Relaxed crystal structures

Ba5Bi5O13 (C2), relaxed in r2SCAN+rVV10:
{"group": "C2", "cell": {"a": 11.019, "b": 6.009, "c": 25.204, "beta": 101.69}, "sites": [["Ba", "4c", 0.0507, 0.0558, 0.1539], ["Ba", "4c", 0.059, 0.4479, 0.649], ["Ba", "4c", 0.1439, 0.8832, 0.4577], ["Ba", "4c", 0.1537, 0.6134, 0.9524], ["Ba", "4c", 0.2411, 0.5, 0.2513], ["Bi", "2a", 0, 0.1102, 0], ["Bi", "2b", 0, 0.3891, 0.5], ["Bi", "4c", 0.0903, 0.9806, 0.3037], ["Bi", "4c", 0.1079, 0.5183, 0.8019], ["Bi", "4c", 0.1996, 0.5854, 0.1038], ["Bi", "4c", 0.2216, 0.9028, 0.6065], ["O", "4c", -0.0182, 0.8038, 0.2378], ["O", "4c", 0.0271, 0.2976, 0.2492], ["O", "4c", 0.0692, 1.0043, 0.6594], ["O", "4c", 0.0396, 0.6046, 0.1378], ["O", "4c", 0.1232, 0.8777, 0.0444], ["O", "4c", 0.0897, 0.6671, 0.5524], ["O", "4c", 0.149, 0.1472, 0.5527], ["O", "4c", 0.1088, 0.1213, 0.9409], ["O", "4c", 0.137, 0.3489, 0.4417], ["O", "4c", 0.125, 0.3788, 0.0385], ["O", "4c", 0.2406, 0.7889, 0.8476], ["O", "4c", 0.1519, 0.6702, 0.347], ["O", "4c", 0.2349, 0.4796, 0.7475]]}

Ba2InO3F (P4/nmm), relaxed in r2SCAN+rVV10:
{"group": "P4/nmm", "origin": 2, "cell": {"a": 4.161, "c": 13.846}, "sites": [["Ba", "2c", 0.25, 0.25, 0.1024], ["Ba", "2c", 0.25, 0.25, 0.3809], ["In", "2c", 0.25, 0.25, 0.7659], ["O", "2c", 0.25, 0.25, 0.9181], ["O", "4f", 0.75, 0.25, 0.2596], ["F", "2c", 0.25, 0.25, 0.5748]]}

Ba2ZnSi2O7 (C2/c), relaxed in r2SCAN+rVV10:
{"group": "C2/c", "cell": {"a": 8.408, "b": 10.68, "c": 8.419, "beta": 111.27}, "sites": [["Ba", "8f", 0.2257, 0.0432, 0.4732], ["Zn", "4e", 0, 0.7411, 0.25], ["Si", "8f", 0.1146, 0.2824, 0.1372], ["O", "4e", 0, 0.3342, 0.25], ["O", "8f", 0.0285, 0.3539, 0.9551], ["O", "8f", 0.1099, 0.1323, 0.132], ["O", "8f", 0.1978, 0.1563, 0.7635]]}

HeBa3In2O6 (I4/mmm), relaxed in r2SCAN+rVV10:
{"group": "I4/mmm", "cell": {"a": 4.168, "c": 22.053}, "sites": [["Ba", "2a", 0, 0, 0], ["Ba", "4e", 0, 0, 0.1836], ["In", "4e", 0, 0, 0.3934], ["O", "4e", 0, 0, 0.2995], ["O", "8g", 0, 0.5, 0.0852], ["He", "2b", 0, 0, 0.5]]}
